Relaxed surfaces of AlN4Ti4 (P63/mmc)

Miller indices refer to the conventional cell with roughly a = 3.0 Å, c = 47.7 Å. A slab's termination, or an adsorbate's site, needn't be the most stable one. Unless it was free, the lattice is the bulk crystal's, which may come from another functional.

A (0001) slab (4 Al, 16 N and 16 Ti atoms), relaxed in r2SCAN with the first 29 atoms held:
36
Lattice="2.9706 0 0 -1.4853 2.5726 0 0 0 60.2504" pbc="T T F"
Ti 1.485 0.858 12.239
N 0 0 13.431
Ti 0 1.715 14.602
N 1.485 0.858 15.931
Al 0 0 17.058
N 0 1.715 18.185
Ti 1.485 0.858 19.514
N 0 0 20.685
Ti 0 1.715 21.877
N 1.485 0.858 23.151
Ti 0 0 24.4
N 0 1.715 25.612
Ti 1.485 0.858 26.766
Al 0 0 29.005
Ti 1.485 0.858 31.245
N 0 1.715 32.399
Ti 0 0 33.611
N 1.485 0.858 34.86
Ti 0 1.715 36.134
N 0 0 37.326
Ti 1.485 0.858 38.497
N 0 1.715 39.826
Al 0 0 40.953
N 1.485 0.858 42.08
Ti 0 1.715 43.409
N 0 0 44.58
Ti 1.485 0.858 45.771
N 0 1.715 47.046
Ti 0 0 48.295
Ti 0 1.715 7.379
N 1.485 0.858 8.503
Ti 0 0 9.72
N 0 1.715 10.977
N 1.485 0.858 49.508
Ti 0 1.715 50.67
Al 0 0 52.894

A (1 0 -1 13) slab (20 Al, 80 N and 80 Ti atoms), relaxed in r2SCAN with the first 66 atoms held:
180
Lattice="2.9706 0 0 1.4853 58.3295 0 0 0 24.7398" pbc="T T F"
Ti 2.971 16.512 10.546
Ti 2.971 22.482 10.537
Al 2.971 25.477 10.54
N 1.485 26.893 10.483
Ti 2.971 28.473 10.543
N 1.485 29.924 10.512
Ti 2.971 31.392 10.492
N 1.485 32.928 10.52
Ti 2.971 34.443 10.534
N 1.485 35.927 10.526
Ti 2.971 37.364 10.485
Ti 2.971 13.59 10.594
N 1.485 15.028 10.553
N 1.485 18.027 10.559
Ti 2.971 19.563 10.587
N 1.485 21.03 10.568
N 1.485 24.062 10.596
Ti 2.971 1.981 10.843
N 2.971 55.812 10.835
N 1.485 6.516 10.877
Ti 1.485 42.509 10.945
N 2.971 46.946 10.91
Ti 1.485 51.401 10.888
Al 1.485 39.691 11.067
N 2.971 0.022 11.565
Ti 1.485 4.54 11.588
Ti 2.971 44.939 11.599
N 1.485 49.458 11.622
Al 2.971 53.905 11.594
Al 2.971 9.789 12.12
Ti 2.971 6.971 12.242
N 1.485 2.534 12.277
N 2.971 42.963 12.31
Ti 1.485 47.498 12.344
Ti 1.485 56.408 12.299
N 2.971 51.998 12.352
Ti 1.485 21.007 12.644
Al 1.485 24.002 12.647
N 2.971 25.418 12.591
N 2.971 28.449 12.619
Ti 1.485 29.917 12.6
N 2.971 31.453 12.628
Ti 1.485 32.968 12.642
N 2.971 34.452 12.634
Ti 1.485 35.889 12.593
Ti 1.485 12.115 12.702
N 2.971 13.553 12.661
Ti 1.485 15.037 12.653
N 2.971 16.552 12.667
Ti 1.485 18.088 12.695
N 2.971 19.555 12.675
N 2.971 22.587 12.704
Ti 1.485 26.998 12.65
N 1.485 54.337 12.943
Ti 1.485 0.506 12.951
N 2.971 5.041 12.985
N 1.485 45.471 13.018
Ti 2.971 49.926 12.996
Ti 2.971 41.034 13.053
Al 2.971 38.216 13.174
Ti 2.971 3.065 13.695
Ti 1.485 43.464 13.707
N 2.971 47.983 13.729
Al 1.485 52.43 13.701
N 2.971 56.876 13.673
Al 1.485 8.314 14.228
N 2.971 2.828 7.491
Ti 1.485 7.355 7.486
Ti 2.971 47.817 7.562
N 1.485 52.31 7.552
Al 2.971 56.792 7.654
Ti 2.971 9.829 7.964
Al 2.971 12.737 7.955
Ti 2.971 1.028 8.061
N 1.485 5.539 8.111
Ti 1.485 50.536 8.148
N 2.971 45.952 8.154
N 2.971 54.984 8.238
N 2.971 31.389 8.319
N 2.971 37.35 8.316
N 2.971 16.569 8.359
N 2.971 19.541 8.408
N 2.971 22.547 8.362
N 2.971 28.32 8.404
N 2.971 34.358 8.37
Ti 1.485 3.553 8.481
Ti 1.485 15.185 8.506
N 2.971 25.507 8.495
Al 1.485 26.924 8.548
Ti 1.485 29.912 8.513
Ti 1.485 32.87 8.514
Ti 1.485 35.86 8.508
Ti 1.485 38.707 8.451
Ti 2.971 53.086 8.496
Ti 1.485 18.058 8.557
Ti 1.485 21.049 8.566
Ti 1.485 23.951 8.565
N 2.971 7.969 8.741
Ti 2.971 44.109 8.85
N 1.485 48.4 8.762
N 1.485 57.262 8.86
Al 2.971 41.059 8.98
N 1.485 1.48 9.419
Ti 2.971 5.976 9.48
Ti 1.485 46.432 9.514
N 2.971 50.914 9.499
Al 1.485 55.299 9.493
Al 1.485 11.245 9.963
N 2.971 3.989 10.128
Ti 1.485 8.442 10.122
N 1.485 44.432 10.179
Ti 2.971 48.893 10.158
N 1.485 53.429 10.245
Ti 2.971 57.837 10.236
N 1.485 50.455 14.255
N 2.971 1.049 14.423
Ti 1.485 5.527 14.361
N 1.485 41.477 14.447
Ti 2.971 54.921 14.428
Ti 2.971 46.017 14.472
Ti 2.971 13.574 14.744
Al 2.971 22.513 14.715
N 1.485 23.945 14.701
Ti 2.971 25.533 14.749
N 1.485 26.975 14.723
Ti 2.971 28.421 14.721
N 1.485 29.95 14.743
Ti 2.971 31.48 14.743
N 1.485 32.958 14.746
Ti 2.971 34.391 14.692
Ti 2.971 10.645 14.818
N 1.485 12.102 14.778
N 1.485 15.092 14.801
Ti 2.971 16.642 14.796
N 1.485 18.09 14.775
Ti 2.971 19.516 14.766
N 1.485 21.123 14.752
N 2.971 52.978 15.025
N 1.485 3.538 15.103
Ti 1.485 39.536 15.15
N 2.971 44.002 15.146
Ti 1.485 48.633 15.076
Ti 1.485 57.394 15.066
Al 1.485 36.739 15.278
N 1.485 46.539 15.85
N 1.485 55.409 15.799
Ti 1.485 1.457 16.023
Ti 2.971 41.927 16.045
Al 2.971 6.967 16.313
Ti 2.971 3.928 16.388
Ti 1.485 53.276 16.403
N 2.971 57.8 16.432
N 2.971 39.915 16.457
Ti 1.485 44.394 16.499
N 2.971 48.92 16.543
Al 1.485 21.089 16.713
Ti 1.485 24.043 16.713
Ti 1.485 26.946 16.73
Ti 1.485 29.94 16.742
Ti 1.485 9.311 16.839
Ti 1.485 12.161 16.789
Ti 1.485 15.147 16.787
Ti 1.485 18.1 16.781
N 2.971 22.491 16.77
Ti 1.485 32.81 16.792
N 2.971 13.659 16.926
N 2.971 19.7 16.877
N 2.971 25.446 16.924
N 2.971 28.453 16.894
N 2.971 31.425 16.939
Al 2.971 50.707 16.937
N 2.971 2.193 17.048
N 2.971 10.672 16.984
N 2.971 16.627 16.978
Ti 2.971 55.968 17.028
N 1.485 42.623 17.086
Ti 2.971 47.06 17.058
Ti 2.971 38.182 17.17
Al 2.971 35.283 17.315
N 1.485 51.628 17.302

A (10-10) slab (16 Al, 64 N and 64 Ti atoms), relaxed in r2SCAN:
144
Lattice="2.9706 0 0 0 47.7898 0 0 0 27.5629" pbc="T T F"
N 0 27.353 7.635
Ti 0 31.225 7.594
Al 0 35.842 7.618
Ti 0 40.46 7.594
N 0 44.332 7.635
N 1.485 30.064 8.247
N 1.485 41.621 8.247
Ti 1.485 33.589 8.324
Ti 1.485 38.096 8.324
Ti 1.485 26.39 8.351
Ti 1.485 45.294 8.351
Ti 0 28.75 8.983
Ti 0 42.934 8.983
N 0 25.033 9.224
N 0 32.476 9.172
N 0 39.209 9.172
N 0 46.652 9.224
N 1.485 27.558 9.974
N 1.485 44.127 9.974
Al 1.485 24.04 10.07
Ti 1.485 31.263 10.055
Al 1.485 35.842 10.069
Ti 1.485 40.422 10.055
Al 1.485 47.645 10.07
N 0 1.064 10.794
Ti 0 4.844 10.837
N 0 8.722 10.823
N 0 15.173 10.823
Ti 0 19.051 10.837
N 0 22.831 10.794
Ti 0 26.392 10.904
N 0 29.995 10.879
Ti 0 33.6 10.918
Ti 0 38.084 10.918
N 0 41.69 10.879
Ti 0 45.293 10.904
Ti 1.485 2.326 11.502
N 1.485 6.017 11.465
Ti 1.485 9.663 11.476
Ti 1.485 14.232 11.476
N 1.485 17.878 11.465
Ti 1.485 21.569 11.502
N 1.485 25.087 11.741
Ti 1.485 28.773 11.717
Ti 1.485 42.911 11.717
N 1.485 46.597 11.741
N 1.485 32.447 11.789
N 1.485 39.238 11.789
Ti 0 7.326 12.221
Ti 0 16.569 12.221
N 0 3.596 12.358
Al 0 11.947 12.424
N 0 20.299 12.358
Al 0 23.927 12.534
Al 0 47.758 12.534
N 0 27.561 12.579
Ti 0 31.242 12.65
Al 0 35.842 12.623
Ti 0 40.443 12.65
N 0 44.123 12.579
N 1.485 8.547 13.184
N 1.485 15.348 13.184
N 1.485 1.134 13.309
Ti 1.485 4.807 13.271
Ti 1.485 19.088 13.271
N 1.485 22.761 13.309
Ti 1.485 26.382 13.466
N 1.485 30 13.487
Ti 1.485 33.599 13.485
Ti 1.485 38.086 13.485
N 1.485 41.685 13.487
Ti 1.485 45.303 13.466
Ti 0 2.487 14.097
N 0 6.105 14.076
Ti 0 9.704 14.078
Ti 0 14.191 14.078
N 0 17.79 14.076
Ti 0 21.408 14.097
N 0 25.029 14.254
Ti 0 28.702 14.292
Ti 0 42.983 14.292
N 0 46.656 14.254
N 0 32.442 14.379
N 0 39.243 14.379
Ti 1.485 7.347 14.913
Al 1.485 11.947 14.94
Ti 1.485 16.548 14.913
Al 1.485 0.032 15.029
N 1.485 3.667 14.984
N 1.485 20.228 14.984
Al 1.485 23.863 15.029
Al 1.485 35.842 15.139
N 1.485 27.491 15.205
N 1.485 44.193 15.205
Ti 1.485 31.221 15.342
Ti 1.485 40.464 15.342
N 0 1.192 15.822
Ti 0 4.878 15.845
N 0 8.552 15.774
N 0 15.343 15.774
Ti 0 19.017 15.845
N 0 22.703 15.822
Ti 0 26.221 16.061
N 0 29.911 16.098
Ti 0 33.558 16.087
Ti 0 38.127 16.087
N 0 41.773 16.098
Ti 0 45.464 16.061
Ti 1.485 9.706 16.645
Ti 1.485 14.189 16.645
Ti 1.485 2.497 16.659
N 1.485 6.1 16.684
N 1.485 17.795 16.684
Ti 1.485 21.398 16.659
Ti 1.485 28.739 16.726
N 1.485 32.617 16.74
N 1.485 39.067 16.74
Ti 1.485 42.946 16.726
N 1.485 24.959 16.769
N 1.485 46.725 16.769
Al 0 0.145 17.493
Ti 0 7.368 17.508
Al 0 11.947 17.494
Ti 0 16.527 17.508
Al 0 23.75 17.493
N 0 3.663 17.589
N 0 20.232 17.589
N 1.485 1.138 18.339
N 1.485 22.757 18.339
N 1.485 8.581 18.391
N 1.485 15.314 18.391
Ti 1.485 4.855 18.579
Ti 1.485 19.04 18.579
Ti 0 2.495 19.211
Ti 0 9.694 19.239
Ti 0 14.201 19.239
Ti 0 21.399 19.211
N 0 6.169 19.316
N 0 17.726 19.316
N 1.485 3.458 19.928
Al 1.485 11.947 19.945
N 1.485 20.437 19.928
Ti 1.485 7.33 19.969
Ti 1.485 16.565 19.969

A (10-11) slab (16 Al, 64 N and 64 Ti atoms), relaxed in r2SCAN with the first 63 atoms held:
144
Lattice="2.9706 0 0 1.4853 47.859 0 0 0 27.1543" pbc="T T F"
Ti 2.971 37.842 11.343
Ti 2.971 7.055 11.403
N 1.485 24.756 11.497
N 2.971 41.452 11.537
Al 2.971 11.654 11.651
Ti 1.485 28.441 11.695
Ti 2.971 45.084 11.733
N 1.485 0.803 11.925
Ti 2.971 16.252 11.898
N 1.485 32.171 11.896
Ti 1.485 4.489 12.124
N 2.971 19.962 12.098
N 1.485 8.219 12.324
Al 2.971 23.584 12.293
N 1.485 38.949 12.261
N 2.971 27.206 12.488
Ti 1.485 42.679 12.462
N 1.485 14.996 12.689
Ti 2.971 30.915 12.687
N 1.485 46.364 12.66
Ti 2.971 2.084 12.853
Ti 1.485 18.726 12.89
Al 2.971 35.514 12.935
N 2.971 5.716 13.048
N 1.485 22.412 13.088
Ti 2.971 9.325 13.243
Ti 2.971 40.113 13.183
Ti 1.485 25.99 13.281
N 2.971 43.822 13.382
Ti 2.971 13.798 13.483
N 1.485 29.622 13.477
Al 2.971 47.444 13.577
N 2.971 17.407 13.678
Ti 1.485 33.232 13.671
N 1.485 3.207 13.772
Ti 2.971 21.039 13.873
Ti 1.485 37.704 13.912
Ti 1.485 6.917 13.972
N 2.971 24.617 14.066
N 1.485 41.314 14.106
Al 1.485 11.515 14.219
Ti 2.971 28.303 14.264
Ti 1.485 44.946 14.301
N 2.971 0.665 14.494
Ti 1.485 16.114 14.467
N 2.971 32.033 14.465
Ti 2.971 4.351 14.692
N 1.485 19.824 14.667
N 2.971 38.811 14.83
N 2.971 8.08 14.893
Al 1.485 23.446 14.862
Ti 2.971 42.54 15.031
N 1.485 27.067 15.057
N 2.971 46.226 15.229
N 2.971 14.858 15.258
Ti 1.485 30.777 15.256
Ti 1.485 1.945 15.422
Ti 2.971 18.588 15.459
Al 1.485 35.376 15.504
N 1.485 5.577 15.617
N 2.971 22.274 15.657
Ti 1.485 9.187 15.812
Ti 1.485 39.974 15.751
N 2.971 27.206 7.54
Ti 2.971 31.102 7.674
Al 2.971 35.766 7.944
Ti 1.485 26.207 8.209
Ti 2.971 40.425 8.179
N 1.485 29.907 8.271
N 2.971 44.196 8.404
Ti 1.485 33.451 8.505
Al 2.971 47.702 8.715
Ti 1.485 38.006 8.753
Ti 2.971 28.55 8.944
N 1.485 41.535 8.918
N 2.971 24.797 9.013
Ti 1.485 45.16 9.049
N 2.971 32.293 9.297
N 2.971 0.924 9.398
Ti 2.971 4.725 9.74
N 2.971 39.07 9.668
Al 1.485 23.762 9.824
Ti 2.971 42.792 9.755
N 1.485 27.314 9.879
N 2.971 8.485 9.972
Ti 1.485 31.032 10.122
Ti 1.485 2.172 10.246
N 2.971 46.481 10.198
N 2.971 14.984 10.32
Al 1.485 35.644 10.373
N 1.485 5.817 10.472
Ti 2.971 18.755 10.507
N 2.971 22.527 10.544
Ti 1.485 9.395 10.639
Ti 1.485 40.233 10.617
Ti 2.971 26.102 10.74
N 1.485 43.959 10.773
Ti 1.485 14.009 10.888
N 2.971 29.721 10.889
N 1.485 17.585 11.107
Ti 2.971 33.354 11.086
Al 1.485 47.551 11.076
N 2.971 3.342 11.174
Ti 1.485 21.249 11.25
Ti 2.971 25.781 15.905
N 2.971 29.444 16.048
N 1.485 43.647 15.993
Ti 1.485 13.676 16.069
Al 1.485 47.349 16.249
N 1.485 17.308 16.265
Ti 2.971 33.021 16.266
N 2.971 3.093 16.385
Ti 1.485 20.928 16.414
Ti 2.971 6.792 16.534
Ti 2.971 37.632 16.516
N 1.485 24.503 16.611
Ti 1.485 28.275 16.647
N 2.971 41.216 16.69
Al 2.971 11.387 16.78
N 1.485 32.046 16.834
N 1.485 0.641 16.965
Ti 2.971 15.998 17.032
Ti 2.971 45.056 16.996
N 1.485 38.537 17.183
N 2.971 19.715 17.275
Al 2.971 23.268 17.33
Ti 1.485 4.234 17.447
Ti 1.485 42.311 17.402
N 1.485 7.96 17.486
N 1.485 45.981 17.607
Ti 2.971 1.842 17.947
N 1.485 14.737 17.857
N 1.485 22.233 18.142
Ti 1.485 18.48 18.211
N 2.971 5.501 18.258
Ti 2.971 9.029 18.397
Ti 2.971 13.58 18.65
N 1.485 2.792 18.713
N 2.971 17.123 18.883
Ti 2.971 20.823 18.945
Ti 1.485 6.623 18.986
Al 1.485 11.267 19.21
Ti 1.485 15.928 19.481
N 1.485 19.824 19.614
